Relaxed structures: MgS0.125Se0.0625Te0.8125/MgTe on MgS0.125Se0.0625Te0.8125(001)

Each layer is strained to the substrate's lattice, and an alloy is one quasirandom cell.

Bulk MgS0.125Se0.0625Te0.8125, strained in its (001) plane (16 Mg, 2 S, 1 Se and 13 Te atoms), relaxed in r2SCAN+rVV10:
32
Lattice="8.9364 0 0 0 8.9364 0 0 0 12.5896" pbc="T T T"
Mg 0.021 4.662 0.646
Mg 4.454 4.495 0.81
Mg 0.188 8.759 0.792
Mg 4.277 8.906 0.979
Te 6.76 4.514 2.343
S 2.174 8.885 2.336
Te 6.757 8.892 2.3
Te 2.179 4.515 2.372
Mg 2.192 2.042 3.724
Mg 6.73 2.213 3.9
Mg 2.107 6.889 3.85
Mg 6.804 6.727 4.012
Te 4.417 2.214 5.446
Se 0.035 6.728 5.432
Te 4.416 6.725 5.428
Te 0.05 2.21 5.479
Mg 0.027 4.6 6.941
Mg 0.007 8.802 6.971
Mg 4.459 4.497 7.084
Mg 4.454 8.91 7.108
Te 2.189 4.522 8.676
Te 6.763 4.531 8.684
Te 2.18 8.857 8.683
Te 6.751 8.883 8.669
Mg 2.207 2.221 10.207
Mg 6.732 2.214 10.256
Mg 2.047 6.684 10.414
Mg 6.902 6.738 10.432
Te 4.452 6.753 11.828
Te 0.03 2.204 11.895
Te 4.443 2.187 11.861
S 0.032 6.746 11.872

Bulk MgTe, strained in its (001) plane (MgTe), relaxed in r2SCAN+rVV10:
{"group": "C2", "cell": {"a": 6.319, "b": 6.319, "c": 4.574, "beta": 133.69}, "sites": [["Mg", "2b", 0, 0.8749, 0.5], ["Te", "2a", 0, 0.1251, 0]]}

A superlattice of the two layers (48 Mg, 3 S, 2 Se and 43 Te atoms), relaxed in r2SCAN:
96
Lattice="8.9364 0 0 0 8.9364 0 0 0 38.7266" pbc="T T T"
Mg 0.015 4.467 0.708
Mg 4.454 4.487 0.742
Mg 0.192 0.001 0.886
Mg 4.269 8.905 0.923
Te 6.718 4.493 2.348
Te 6.715 8.914 2.322
Te 2.219 4.487 2.379
S 2.214 8.914 2.369
Mg 2.241 2.051 3.779
Mg 6.688 2.223 3.933
Mg 2.126 6.88 3.856
Mg 6.819 6.719 4.008
Se 0.044 6.733 5.441
Te 4.434 6.727 5.445
Te 0.041 2.215 5.475
Te 4.422 2.213 5.53
Mg 0.025 4.598 6.952
Mg 0 8.818 6.988
Mg 4.46 4.514 7.124
Mg 4.47 8.894 7.158
Te 2.18 4.53 8.703
Te 6.768 4.537 8.711
Te 2.175 8.874 8.707
Te 6.762 8.88 8.713
Mg 2.212 2.234 10.247
Mg 6.725 2.224 10.285
Mg 2.047 6.702 10.432
Mg 6.901 6.732 10.475
Te 0.024 2.2 11.926
Te 4.444 2.183 11.91
S 0.034 6.741 11.899
Te 4.446 6.74 11.863
Mg 0.016 4.658 13.265
Mg 0.173 8.751 13.414
Mg 4.456 4.49 13.454
Mg 4.279 8.889 13.609
Te 6.757 8.871 14.941
Te 2.168 4.523 15.001
Te 6.766 4.531 14.978
S 2.164 8.867 14.955
Mg 2.165 2.034 16.321
Mg 6.743 2.217 16.502
Mg 2.11 6.889 16.505
Mg 6.827 6.722 16.682
Te 4.407 2.199 18.008
Te 0.047 2.199 18.114
Se 0.05 6.741 18.116
Te 4.42 6.737 18.083
Mg 0.045 4.588 19.588
Mg 4.46 0.019 19.733
Mg 4.426 4.451 19.66
Mg 0.006 8.82 19.664
Te 6.723 4.482 21.247
Te 2.213 4.483 21.33
Te 6.721 8.925 21.334
Te 2.212 8.925 21.356
Mg 6.724 2.26 22.941
Mg 2.211 2.241 22.977
Mg 2.238 6.698 23.006
Mg 6.697 6.679 22.968
Te 4.477 2.241 24.6
Te 8.926 2.241 24.641
Te 4.478 6.698 24.643
Te 8.925 6.698 24.639
Mg 4.471 0.013 26.278
Mg 8.933 0 26.291
Mg 4.469 4.457 26.286
Mg 8.935 4.47 26.298
Te 2.237 0.002 27.946
Te 6.699 0.002 27.946
Te 2.237 4.468 27.947
Te 6.699 4.468 27.947
Mg 2.232 2.237 29.607
Mg 6.703 2.235 29.601
Mg 2.234 6.7 29.607
Mg 6.701 6.702 29.6
Te 4.473 2.244 31.257
Te 8.931 2.244 31.262
Te 4.473 6.693 31.262
Te 8.931 6.693 31.264
Mg 4.473 0.003 32.898
Mg 8.931 0.002 32.905
Mg 4.491 4.466 32.933
Mg 8.912 4.466 32.94
Te 2.237 0.006 34.54
Te 6.698 0.006 34.562
Te 2.237 4.461 34.559
Te 6.698 4.461 34.642
Mg 2.248 2.228 36.21
Mg 2.236 6.707 36.188
Mg 6.687 2.191 36.28
Mg 6.697 6.742 36.257
Te 0.032 2.182 37.878
Te 4.433 2.177 37.928
Te 0.032 6.757 37.87
Te 4.433 6.752 37.88
